Relaxed structures from a DFT study of Si(OEt)4 adsorbed on hydroxylated wurtzite ZnO(10-10), with 3.0 terminal OH, 3.0 bridging OH and 3.0 H2O per nm²

They can include metastable forms and reference structures, such as a clean host or a free molecule. Learned potentials proposed many of the starting structures, and made any amorphous part.

A slab (C8H52O84SiZn64), relaxed in r2SCAN+rVV10 with the first 88 atoms held:
209
Lattice="12.9027 0 0 0 10.3924 0 0 0 38" pbc="T T F"
H 1.854 4.167 5.003
H 8.318 4.17 5.008
H 1.847 9.373 5
H 8.319 9.37 5.009
H 6.069 4.037 5.57
H 12.515 4.037 5.569
H 6.075 9.238 5.571
H 12.517 9.236 5.568
O 1.286 4.003 5.761
O 5.088 4.026 5.765
O 7.744 4.007 5.762
O 11.533 4.026 5.764
O 1.282 9.206 5.76
O 5.092 9.226 5.764
O 7.747 9.205 5.763
O 11.533 9.224 5.76
H 4.942 3.122 6.176
H 11.389 3.121 6.174
H 4.946 8.321 6.171
H 11.388 8.32 6.169
H 1.544 2.453 6.562
H 7.999 2.456 6.565
H 1.546 7.647 6.561
H 8.002 7.651 6.565
O 4.84 1.925 7.349
O 11.291 1.925 7.347
Zn 1.596 5.087 7.326
Zn 8.048 5.091 7.327
O 4.841 7.121 7.347
O 11.292 7.121 7.347
Zn 1.595 10.286 7.326
Zn 8.048 10.287 7.33
Zn 4.858 0.016 7.388
Zn 11.307 0.016 7.384
O 1.598 1.899 7.387
O 8.049 1.902 7.389
Zn 4.857 5.213 7.388
Zn 11.308 5.212 7.388
O 1.599 7.095 7.386
O 8.051 7.097 7.39
Zn 3.285 2.573 8.286
Zn 6.37 2.577 8.334
Zn 9.738 2.574 8.288
Zn 12.822 2.575 8.333
O 3.223 4.545 8.29
O 9.675 4.546 8.292
Zn 3.287 7.769 8.285
Zn 6.372 7.772 8.333
Zn 9.739 7.77 8.288
Zn 12.823 7.772 8.332
O 3.223 9.742 8.289
O 9.676 9.742 8.292
O 0.008 4.541 8.365
O 6.46 4.542 8.366
O 0.007 9.737 8.365
O 6.46 9.737 8.367
O 3.217 1.942 10.145
O 9.669 1.943 10.146
O 3.217 7.139 10.144
O 9.669 7.139 10.147
O 0 1.941 10.18
O 6.451 1.942 10.181
Zn 0.002 5.164 10.217
Zn 3.221 5.161 10.169
Zn 6.453 5.164 10.218
Zn 9.673 5.161 10.171
O 0 7.138 10.18
O 6.451 7.138 10.181
Zn 0.001 10.359 10.217
Zn 3.221 10.357 10.169
Zn 6.452 10.36 10.218
Zn 9.673 10.357 10.171
Zn 1.617 2.58 11.08
Zn 4.825 2.575 11.082
Zn 8.068 2.58 11.08
Zn 11.278 2.576 11.082
O 1.624 4.546 11.136
O 4.824 4.545 11.131
O 8.075 4.546 11.136
O 11.277 4.545 11.132
Zn 1.617 7.777 11.079
Zn 4.826 7.771 11.081
Zn 8.068 7.777 11.08
Zn 11.279 7.772 11.082
O 1.623 9.742 11.136
O 4.824 9.74 11.131
O 8.075 9.743 11.136
O 11.276 9.74 11.132
O 1.602 1.962 12.95
O 1.603 7.159 12.948
O 4.85 1.959 12.96
O 8.045 1.963 12.954
O 11.291 1.958 12.954
Zn 1.61 5.191 12.986
Zn 4.846 5.184 12.985
Zn 8.056 5.188 12.992
Zn 11.29 5.185 12.983
O 4.848 7.157 12.959
O 8.043 7.158 12.952
O 11.292 7.157 12.954
Zn 1.611 10.387 12.986
Zn 4.848 10.378 12.986
Zn 8.055 10.387 12.99
Zn 11.286 10.379 12.985
Zn 3.22 2.582 13.872
Zn 6.453 2.58 13.932
Zn 9.666 2.584 13.875
Zn 12.9 2.581 13.904
O 0.003 4.557 13.918
O 3.222 4.555 13.898
O 6.451 4.558 13.938
O 9.673 4.556 13.9
Zn -0.001 7.778 13.903
Zn 3.22 7.78 13.873
Zn 6.451 7.774 13.93
Zn 9.664 7.78 13.871
O 0.003 9.754 13.918
O 3.224 9.753 13.901
O 6.456 9.755 13.945
O 9.667 9.753 13.907
O 3.207 1.958 15.721
O 9.662 1.954 15.717
Zn 3.293 5.192 15.74
Zn 9.754 5.195 15.746
O 3.207 7.157 15.721
O 9.659 7.16 15.715
Zn 3.299 10.386 15.745
O -0.001 1.964 15.779
O 6.456 1.967 15.816
Zn 6.384 5.182 15.802
Zn 12.835 5.185 15.775
O 0 7.156 15.774
O 6.449 7.16 15.812
Zn 6.388 10.388 15.805
Zn 9.743 10.386 15.754
Zn 12.837 10.387 15.773
Zn 4.807 2.628 16.698
Zn 11.269 2.629 16.688
O 1.616 4.514 16.689
O 4.817 4.541 16.734
O 8.077 4.51 16.679
O 11.289 4.538 16.727
Zn 4.81 7.83 16.702
Zn 11.272 7.83 16.675
O 1.617 9.711 16.688
O 4.829 9.738 16.736
O 8.071 9.713 16.733
O 11.288 9.736 16.716
Zn 1.616 2.51 16.753
Zn 8.091 2.51 16.786
Zn 1.614 7.704 16.751
Zn 8.076 7.697 16.782
H 1.657 5.072 17.512
H 8.16 5.076 17.499
H 1.658 10.264 17.512
H 8.115 10.238 17.569
H 4.702 0.532 17.909
H 11.21 0.528 17.88
H 4.678 5.745 17.896
H 11.242 5.764 17.901
O 1.899 1.433 18.327
O 4.546 1.435 18.319
O 11.06 1.429 18.297
O 1.892 6.618 18.322
O 4.535 6.645 18.317
O 8.479 6.567 18.28
O 11.073 6.664 18.304
O 8.448 1.478 18.369
H 10.068 6.647 18.448
H 3.562 1.447 18.508
H 10.059 1.447 18.46
H 3.551 6.662 18.508
H 6.268 3.286 18.78
H 1.313 1.593 19.071
H 8.046 6.649 19.143
H 1.304 6.779 19.065
H 8.085 1.871 19.172
H 6.353 5.015 19.157
H 10.128 4.214 19.319
H 12.548 3.797 19.531
C 6.322 4.015 19.593
H 4.21 4.022 19.923
H 8.536 8.732 20.181
H 10.416 2.792 20.326
O 7.564 3.757 20.266
C 10.545 3.876 20.275
H 12.133 5.321 20.332
C 12.007 4.239 20.373
C 5.124 3.863 20.5
H 6.796 8.662 20.525
H 5.09 2.86 20.927
O 7.783 6.26 20.966
C 7.79 8.661 20.977
H 12.438 3.864 21.303
H 5.151 4.598 21.308
O 9.827 4.471 21.364
Si 8.23 4.743 21.379
H 7.882 9.547 21.608
C 7.995 7.41 21.801
H 9.009 7.379 22.213
H 8.507 1.953 22.311
H 7.288 7.366 22.634
O 7.72 4.533 22.906
H 6.899 1.969 23.05
C 7.963 2.121 23.243
C 8.217 3.516 23.777
H 9.288 3.673 23.936
H 8.296 1.376 23.968
H 7.707 3.659 24.732

A slab (C8H52O84SiZn64), relaxed in r2SCAN+rVV10 with the first 88 atoms held:
209
Lattice="12.9027 0 0 0 10.3924 0 0 0 38" pbc="T T F"
H 1.854 4.167 5.003
H 8.318 4.17 5.008
H 1.847 9.373 5
H 8.319 9.37 5.009
H 6.069 4.037 5.57
H 12.515 4.037 5.569
H 6.075 9.238 5.571
H 12.517 9.236 5.568
O 1.286 4.003 5.761
O 5.088 4.026 5.765
O 7.744 4.007 5.762
O 11.533 4.026 5.764
O 1.282 9.206 5.76
O 5.092 9.226 5.764
O 7.747 9.205 5.763
O 11.533 9.224 5.76
H 4.942 3.122 6.176
H 11.389 3.121 6.174
H 4.946 8.321 6.171
H 11.388 8.32 6.169
H 1.544 2.453 6.562
H 7.999 2.456 6.565
H 1.546 7.647 6.561
H 8.002 7.651 6.565
O 4.84 1.925 7.349
O 11.291 1.925 7.347
Zn 1.596 5.087 7.326
Zn 8.048 5.091 7.327
O 4.841 7.121 7.347
O 11.292 7.121 7.347
Zn 1.595 10.286 7.326
Zn 8.048 10.287 7.33
Zn 4.858 0.016 7.388
Zn 11.307 0.016 7.384
O 1.598 1.899 7.387
O 8.049 1.902 7.389
Zn 4.857 5.213 7.388
Zn 11.308 5.212 7.388
O 1.599 7.095 7.386
O 8.051 7.097 7.39
Zn 3.285 2.573 8.286
Zn 6.37 2.577 8.334
Zn 9.738 2.574 8.288
Zn 12.822 2.575 8.333
O 3.223 4.545 8.29
O 9.675 4.546 8.292
Zn 3.287 7.769 8.285
Zn 6.372 7.772 8.333
Zn 9.739 7.77 8.288
Zn 12.823 7.772 8.332
O 3.223 9.742 8.289
O 9.676 9.742 8.292
O 0.008 4.541 8.365
O 6.46 4.542 8.366
O 0.007 9.737 8.365
O 6.46 9.737 8.367
O 3.217 1.942 10.145
O 9.669 1.943 10.146
O 3.217 7.139 10.144
O 9.669 7.139 10.147
O 0 1.941 10.18
O 6.451 1.942 10.181
Zn 0.002 5.164 10.217
Zn 3.221 5.161 10.169
Zn 6.453 5.164 10.218
Zn 9.673 5.161 10.171
O 0 7.138 10.18
O 6.451 7.138 10.181
Zn 0.001 10.359 10.217
Zn 3.221 10.357 10.169
Zn 6.452 10.36 10.218
Zn 9.673 10.357 10.171
Zn 1.617 2.58 11.08
Zn 4.825 2.575 11.082
Zn 8.068 2.58 11.08
Zn 11.278 2.576 11.082
O 1.624 4.546 11.136
O 4.824 4.545 11.131
O 8.075 4.546 11.136
O 11.277 4.545 11.132
Zn 1.617 7.777 11.079
Zn 4.826 7.771 11.081
Zn 8.068 7.777 11.08
Zn 11.279 7.772 11.082
O 1.623 9.742 11.136
O 4.824 9.74 11.131
O 8.075 9.743 11.136
O 11.276 9.74 11.132
O 8.051 1.961 12.948
O 8.053 7.158 12.95
O 1.594 1.961 12.952
O 4.835 1.959 12.955
O 11.303 1.961 12.959
Zn 1.607 5.191 12.989
Zn 4.831 5.182 12.985
Zn 8.06 5.191 12.985
Zn 11.302 5.182 12.986
O 1.593 7.16 12.952
O 4.836 7.154 12.953
O 11.303 7.155 12.96
Zn 1.605 10.384 12.992
Zn 4.835 10.38 12.983
Zn 8.062 10.386 12.987
Zn 11.3 10.38 12.985
Zn 0.004 2.578 13.93
Zn 3.211 2.582 13.882
Zn 6.447 2.58 13.901
Zn 9.671 2.583 13.867
O 0.008 4.558 13.943
O 3.214 4.556 13.912
O 6.452 4.556 13.914
O 9.675 4.555 13.893
Zn 0.002 7.776 13.933
Zn 3.213 7.78 13.878
Zn 6.447 7.776 13.9
Zn 9.673 7.779 13.87
O 0.002 9.755 13.941
O 3.22 9.753 13.906
O 6.453 9.752 13.916
O 9.676 9.751 13.898
O 3.2 1.964 15.728
O 9.657 1.953 15.713
Zn 9.745 5.195 15.734
O 3.204 7.152 15.72
O 9.661 7.159 15.721
Zn 9.751 10.38 15.742
O 0.003 1.964 15.812
O 6.447 1.957 15.773
Zn 3.29 5.191 15.76
Zn 6.381 5.186 15.77
Zn 12.845 5.195 15.801
O 0.006 7.166 15.817
O 6.449 7.157 15.773
Zn 3.297 10.391 15.754
Zn 6.382 10.379 15.772
Zn 12.839 10.379 15.806
Zn 8.065 2.506 16.74
Zn 4.819 2.631 16.683
Zn 11.259 2.636 16.682
O 1.617 4.519 16.741
O 4.836 4.536 16.718
O 8.069 4.511 16.677
O 11.278 4.54 16.717
Zn 8.065 7.702 16.747
Zn 4.818 7.819 16.682
Zn 11.264 7.82 16.712
O 1.622 9.714 16.7
O 4.838 9.729 16.723
O 8.069 9.708 16.688
O 11.276 9.734 16.743
Zn 1.62 2.5 16.803
Zn 1.633 7.713 16.796
H 8.107 5.067 17.501
H 1.702 10.278 17.522
H 8.108 10.267 17.509
H 1.66 5.04 17.578
H 4.783 0.554 17.898
H 11.133 0.562 17.889
H 4.76 5.729 17.889
H 11.14 5.694 17.874
O 2.021 1.385 18.312
O 8.348 1.429 18.317
O 4.625 1.455 18.307
O 10.981 1.465 18.302
O 4.61 6.632 18.299
O 8.337 6.61 18.314
O 10.984 6.594 18.299
O 2.001 6.697 18.381
H 3.622 1.449 18.46
H 9.995 1.475 18.49
H 10.002 6.609 18.49
H 3.608 6.651 18.463
H 7.764 1.597 19.06
H 7.751 6.771 19.057
H 3.57 9.054 19.072
H 1.589 1.431 19.177
H 1.683 7.117 19.189
H 9.938 9.115 19.175
H 12.263 9.967 19.401
H 12.221 8.199 19.556
C 11.909 9.137 20.022
C 3.406 9.286 20.129
C 10.408 9.185 20.16
H 3.559 10.361 20.255
O 2.036 8.959 20.415
H 11.97 2.39 20.593
H 10.093 10.122 20.622
H 5.384 8.71 20.71
H 10.055 8.351 20.77
H 4.183 7.428 20.895
O 1.287 0.974 21.035
C 4.353 8.499 21.005
O 12.51 9.223 21.325
H 1.37 2.958 21.456
Si 1.116 9.799 21.464
C 12.23 2.287 21.648
C 0.818 2.086 21.814
H 11.677 1.437 22.052
H 4.229 8.776 22.053
H 11.913 3.188 22.176
H 1.229 6.999 22.516
H 1.084 1.923 22.862
O 1.536 9.681 23.026
C 1.6 7.282 23.503
H 2.69 7.273 23.477
C 1.08 8.646 23.904
H 12.889 8.648 23.921
H 1.265 6.53 24.221
H 1.437 8.917 24.9

A slab (C8H52O84SiZn64), relaxed in r2SCAN+rVV10 with the first 88 atoms held:
209
Lattice="12.9027 0 0 0 10.3924 0 0 0 38" pbc="T T F"
H 1.854 4.167 5.003
H 8.318 4.17 5.008
H 1.847 9.373 5
H 8.319 9.37 5.009
H 6.069 4.037 5.57
H 12.515 4.037 5.569
H 6.075 9.238 5.571
H 12.517 9.236 5.568
O 1.286 4.003 5.761
O 5.088 4.026 5.765
O 7.744 4.007 5.762
O 11.533 4.026 5.764
O 1.282 9.206 5.76
O 5.092 9.226 5.764
O 7.747 9.205 5.763
O 11.533 9.224 5.76
H 4.942 3.122 6.176
H 11.389 3.121 6.174
H 4.946 8.321 6.171
H 11.388 8.32 6.169
H 1.544 2.453 6.562
H 7.999 2.456 6.565
H 1.546 7.647 6.561
H 8.002 7.651 6.565
O 4.84 1.925 7.349
O 11.291 1.925 7.347
Zn 1.596 5.087 7.326
Zn 8.048 5.091 7.327
O 4.841 7.121 7.347
O 11.292 7.121 7.347
Zn 1.595 10.286 7.326
Zn 8.048 10.287 7.33
Zn 4.858 0.016 7.388
Zn 11.307 0.016 7.384
O 1.598 1.899 7.387
O 8.049 1.902 7.389
Zn 4.857 5.213 7.388
Zn 11.308 5.212 7.388
O 1.599 7.095 7.386
O 8.051 7.097 7.39
Zn 3.285 2.573 8.286
Zn 6.37 2.577 8.334
Zn 9.738 2.574 8.288
Zn 12.822 2.575 8.333
O 3.223 4.545 8.29
O 9.675 4.546 8.292
Zn 3.287 7.769 8.285
Zn 6.372 7.772 8.333
Zn 9.739 7.77 8.288
Zn 12.823 7.772 8.332
O 3.223 9.742 8.289
O 9.676 9.742 8.292
O 0.008 4.541 8.365
O 6.46 4.542 8.366
O 0.007 9.737 8.365
O 6.46 9.737 8.367
O 3.217 1.942 10.145
O 9.669 1.943 10.146
O 3.217 7.139 10.144
O 9.669 7.139 10.147
O 0 1.941 10.18
O 6.451 1.942 10.181
Zn 0.002 5.164 10.217
Zn 3.221 5.161 10.169
Zn 6.453 5.164 10.218
Zn 9.673 5.161 10.171
O 0 7.138 10.18
O 6.451 7.138 10.181
Zn 0.001 10.359 10.217
Zn 3.221 10.357 10.169
Zn 6.452 10.36 10.218
Zn 9.673 10.357 10.171
Zn 1.617 2.58 11.08
Zn 4.825 2.575 11.082
Zn 8.068 2.58 11.08
Zn 11.278 2.576 11.082
O 1.624 4.546 11.136
O 4.824 4.545 11.131
O 8.075 4.546 11.136
O 11.277 4.545 11.132
Zn 1.617 7.777 11.079
Zn 4.826 7.771 11.081
Zn 8.068 7.777 11.08
Zn 11.279 7.772 11.082
O 1.623 9.742 11.136
O 4.824 9.74 11.131
O 8.075 9.743 11.136
O 11.276 9.74 11.132
O 8.044 1.959 12.95
O 1.603 1.962 12.951
O 4.844 1.957 12.956
O 11.295 1.956 12.952
Zn 1.611 5.192 12.985
Zn 4.843 5.186 12.982
Zn 8.056 5.191 12.989
Zn 11.29 5.186 12.982
O 1.599 7.16 12.951
O 4.848 7.159 12.961
O 8.047 7.16 12.954
O 11.289 7.158 12.957
Zn 1.611 10.387 12.987
Zn 4.849 10.377 12.986
Zn 8.059 10.383 12.993
Zn 11.285 10.376 12.988
Zn 3.22 2.582 13.875
Zn 6.449 2.579 13.918
Zn 9.667 2.58 13.867
Zn 12.901 2.58 13.905
O 0.004 4.556 13.915
O 3.223 4.555 13.901
O 6.45 4.557 13.929
O 9.671 4.552 13.893
Zn 3.218 7.781 13.871
Zn 6.455 7.776 13.93
Zn 9.664 7.782 13.884
Zn 12.897 7.779 13.91
O 0.004 9.754 13.92
O 3.225 9.753 13.904
O 6.455 9.755 13.944
O 9.669 9.754 13.915
O 9.661 1.949 15.709
O 3.214 1.961 15.727
Zn 3.298 5.192 15.742
Zn 9.745 5.195 15.737
O 3.206 7.157 15.721
O 9.655 7.157 15.728
Zn 3.303 10.389 15.746
O 0.002 1.962 15.781
O 6.444 1.959 15.796
Zn 6.384 5.194 15.788
Zn 12.837 5.191 15.769
O 6.452 7.166 15.812
O 12.894 7.161 15.785
Zn 6.392 10.38 15.808
Zn 9.746 10.38 15.772
Zn 12.833 10.383 15.777
Zn 8.078 2.518 16.744
Zn 4.819 2.64 16.695
Zn 11.264 2.628 16.673
O 1.618 4.516 16.687
O 4.828 4.548 16.736
O 8.067 4.519 16.666
O 11.287 4.533 16.702
Zn 1.612 7.706 16.747
Zn 4.811 7.826 16.69
Zn 11.257 7.824 16.707
O 1.621 9.714 16.691
O 4.827 9.74 16.748
O 8.072 9.692 16.711
O 11.295 9.733 16.728
Zn 1.618 2.507 16.751
Zn 8.079 7.688 16.814
H 1.661 5.071 17.509
H 8.131 5.062 17.503
H 1.665 10.266 17.515
H 8.109 10.13 17.591
H 4.714 0.559 17.911
H 11.168 0.566 17.932
H 4.706 5.732 17.895
H 11.211 5.694 17.855
O 1.916 1.437 18.332
O 4.569 1.459 18.33
O 11.041 1.482 18.312
O 8.435 6.525 18.309
O 1.9 6.635 18.328
O 4.553 6.635 18.314
O 11.069 6.589 18.295
O 8.433 1.575 18.365
H 3.584 1.474 18.513
H 10.053 1.51 18.513
H 3.571 6.647 18.505
H 10.079 6.589 18.48
H 5.608 9.107 19.047
H 1.333 1.611 19.076
H 7.851 1.775 19.102
H 1.289 6.779 19.056
H 8.012 6.765 19.139
H 12.001 9.156 19.133
O 7.552 9.177 19.615
O 10.085 9.445 19.724
C 6.164 9.216 19.98
C 11.434 9.099 20.067
H 11.463 8.061 20.407
H 5.928 10.208 20.381
H 6.007 7.147 20.566
H 12.005 0.672 20.733
Si 8.803 9.099 20.655
H 9.866 1.789 20.783
C 5.768 8.134 20.96
H 7.447 1.198 21.101
H 4.688 8.173 21.119
C 12.027 10.036 21.097
O 8.984 7.6 21.262
H 0.162 9.755 21.291
C 9.356 1.979 21.727
H 9.01 3.015 21.727
C 8.179 1.047 21.905
H 6.26 8.27 21.926
O 8.576 10.069 21.945
H 11.478 9.99 22.04
H 9.748 5.26 22.169
H 7.984 5.365 22.266
H 10.07 1.854 22.542
C 9.005 7.218 22.635
C 8.917 5.713 22.712
H 7.664 1.249 22.848
H 9.933 7.577 23.096
H 8.173 7.691 23.168
H 8.954 5.378 23.75

A slab (C8H52O84SiZn64), relaxed in r2SCAN+rVV10 with the first 88 atoms held:
209
Lattice="12.9027 0 0 0 10.3924 0 0 0 38" pbc="T T F"
H 1.854 4.167 5.003
H 8.318 4.17 5.008
H 1.847 9.373 5
H 8.319 9.37 5.009
H 6.069 4.037 5.57
H 12.515 4.037 5.569
H 6.075 9.238 5.571
H 12.517 9.236 5.568
O 1.286 4.003 5.761
O 5.088 4.026 5.765
O 7.744 4.007 5.762
O 11.533 4.026 5.764
O 1.282 9.206 5.76
O 5.092 9.226 5.764
O 7.747 9.205 5.763
O 11.533 9.224 5.76
H 4.942 3.122 6.176
H 11.389 3.121 6.174
H 4.946 8.321 6.171
H 11.388 8.32 6.169
H 1.544 2.453 6.562
H 7.999 2.456 6.565
H 1.546 7.647 6.561
H 8.002 7.651 6.565
O 4.84 1.925 7.349
O 11.291 1.925 7.347
Zn 1.596 5.087 7.326
Zn 8.048 5.091 7.327
O 4.841 7.121 7.347
O 11.292 7.121 7.347
Zn 1.595 10.286 7.326
Zn 8.048 10.287 7.33
Zn 4.858 0.016 7.388
Zn 11.307 0.016 7.384
O 1.598 1.899 7.387
O 8.049 1.902 7.389
Zn 4.857 5.213 7.388
Zn 11.308 5.212 7.388
O 1.599 7.095 7.386
O 8.051 7.097 7.39
Zn 3.285 2.573 8.286
Zn 6.37 2.577 8.334
Zn 9.738 2.574 8.288
Zn 12.822 2.575 8.333
O 3.223 4.545 8.29
O 9.675 4.546 8.292
Zn 3.287 7.769 8.285
Zn 6.372 7.772 8.333
Zn 9.739 7.77 8.288
Zn 12.823 7.772 8.332
O 3.223 9.742 8.289
O 9.676 9.742 8.292
O 0.008 4.541 8.365
O 6.46 4.542 8.366
O 0.007 9.737 8.365
O 6.46 9.737 8.367
O 3.217 1.942 10.145
O 9.669 1.943 10.146
O 3.217 7.139 10.144
O 9.669 7.139 10.147
O 0 1.941 10.18
O 6.451 1.942 10.181
Zn 0.002 5.164 10.217
Zn 3.221 5.161 10.169
Zn 6.453 5.164 10.218
Zn 9.673 5.161 10.171
O 0 7.138 10.18
O 6.451 7.138 10.181
Zn 0.001 10.359 10.217
Zn 3.221 10.357 10.169
Zn 6.452 10.36 10.218
Zn 9.673 10.357 10.171
Zn 1.617 2.58 11.08
Zn 4.825 2.575 11.082
Zn 8.068 2.58 11.08
Zn 11.278 2.576 11.082
O 1.624 4.546 11.136
O 4.824 4.545 11.131
O 8.075 4.546 11.136
O 11.277 4.545 11.132
Zn 1.617 7.777 11.079
Zn 4.826 7.771 11.081
Zn 8.068 7.777 11.08
Zn 11.279 7.772 11.082
O 1.623 9.742 11.136
O 4.824 9.74 11.131
O 8.075 9.743 11.136
O 11.276 9.74 11.132
O 8.05 1.959 12.942
O 8.051 7.158 12.947
O 1.614 1.965 12.96
O 4.814 1.961 12.971
O 11.299 1.956 12.95
Zn 1.617 5.186 12.992
Zn 4.831 5.181 12.982
Zn 8.065 5.193 12.983
Zn 11.296 5.185 12.982
O 1.607 7.159 12.953
O 4.831 7.157 12.956
O 11.3 7.157 12.955
Zn 1.611 10.39 12.992
Zn 4.821 10.38 12.99
Zn 8.058 10.385 12.983
Zn 11.307 10.377 12.987
Zn 0.004 2.581 13.908
Zn 3.206 2.56 13.949
Zn 6.445 2.585 13.887
Zn 9.67 2.585 13.857
O 3.225 4.534 13.904
O 0.003 4.559 13.919
O 6.455 4.56 13.906
O 9.675 4.556 13.897
Zn 0.004 7.777 13.912
Zn 3.216 7.802 13.881
Zn 6.447 7.771 13.902
Zn 9.671 7.775 13.868
O 6.447 9.746 13.903
O 9.675 9.746 13.882
O 0.014 9.754 13.943
O 3.21 9.779 13.957
O 6.459 1.957 15.747
O 9.66 1.953 15.699
Zn 3.315 5.206 15.734
Zn 9.752 5.189 15.745
O 3.218 7.173 15.724
O 9.66 7.152 15.715
Zn 9.744 10.383 15.719
O 0.006 1.956 15.771
O 3.169 1.96 15.848
Zn 6.407 5.183 15.763
Zn 12.83 5.195 15.778
O 6.458 7.154 15.777
O 12.896 7.171 15.789
Zn 3.263 10.379 15.83
Zn 6.391 10.381 15.753
Zn 12.862 10.386 15.806
Zn 11.267 2.634 16.649
O 1.633 4.579 16.633
Zn 8.07 2.491 16.743
Zn 4.848 2.624 16.704
O 4.853 4.53 16.697
O 8.075 4.501 16.685
O 11.284 4.538 16.725
Zn 4.833 7.813 16.693
Zn 11.262 7.823 16.691
O 4.849 9.723 16.719
O 8.07 9.708 16.672
O 11.278 9.732 16.706
Zn 1.591 2.588 16.821
Zn 1.619 7.689 16.762
Zn 8.074 7.705 16.754
O 1.603 9.713 16.805
H 1.687 5.112 17.476
H 8.12 5.053 17.51
H 8.131 10.277 17.489
H 1.62 10.069 17.737
H 11.149 0.461 17.79
H 4.757 5.685 17.837
H 4.947 0.456 17.852
H 11.18 5.747 17.924
O 11.043 1.372 18.241
O 5.064 1.37 18.274
O 8.408 1.407 18.3
O 1.938 6.583 18.305
O 4.631 6.582 18.284
O 8.373 6.616 18.315
O 11.018 6.654 18.314
H 10.072 1.414 18.487
H 3.661 6.602 18.508
H 10.033 6.659 18.501
H 12.899 1.809 18.591
O 0.85 2.267 18.577
H 4.264 1.568 18.808
H 7.778 1.518 19.018
H 1.333 6.68 19.046
H 3.744 8.932 18.957
H 7.804 6.783 19.071
H 4.673 3.984 19.247
O 3.032 2.788 19.277
O 1.756 0.227 19.4
H 0.244 4.617 19.566
H 1.387 8.67 19.82
Si 1.85 1.817 20.039
C 4.021 3.538 20.004
C 3.502 9.039 20.017
H 11.77 2.619 20.154
C 2.059 9.457 20.179
H 2.797 5.289 20.263
H 11.687 5.087 20.448
H 4.16 9.795 20.447
C 12.636 4.554 20.53
H 3.69 8.081 20.506
H 4.614 2.857 20.618
C 12.403 3.104 20.903
C 3.406 4.615 20.867
O 0.709 2.391 21.089
H 1.822 9.635 21.229
O 2.908 1.39 21.297
H 0.345 5.052 21.285
H 4.196 5.199 21.346
H 2.778 4.177 21.643
H 11.869 3.049 21.857
C 2.654 1.347 22.68
H 1.731 0.791 22.894
H 3.968 10.063 23.029
H 2.494 2.36 23.073
H 4.749 1.249 23.173
C 3.83 0.696 23.378
H 3.675 0.674 24.459

The free adsorbate (C8H20O4Si), relaxed in r2SCAN+rVV10:
33
C8H20O4Si
Si 0.012 0.018 -0.006
C -0.599 -2.54 2.082
C -0.03 -1.179 2.422
O -0.495 -0.17 1.524
H -0.277 -2.858 1.089
H -1.69 -2.513 2.095
H -0.261 -3.282 2.808
H 1.064 -1.203 2.405
H -0.346 -0.869 3.421
C 3.833 -0.613 -0.814
C 2.394 -0.352 -1.188
O 1.608 -0.296 0.003
H 4.455 -0.662 -1.709
H 4.212 0.182 -0.17
H 3.92 -1.559 -0.278
H 2.303 0.597 -1.731
H 2.008 -1.144 -1.837
C -3.066 -1.128 -0.739
C -1.948 -0.776 -1.697
O -0.664 -0.968 -1.105
H -2.97 -2.161 -0.401
H -3.045 -0.478 0.138
H -4.034 -1.013 -1.23
H -1.98 -1.421 -2.578
H -2.041 0.261 -2.034
C -0.514 3.918 -0.4
C -0.057 2.679 0.332
O -0.373 1.531 -0.458
H -1.591 3.883 -0.572
H -0.286 4.81 0.185
H -0.015 3.998 -1.366
H 1.024 2.714 0.51
H -0.552 2.594 1.304
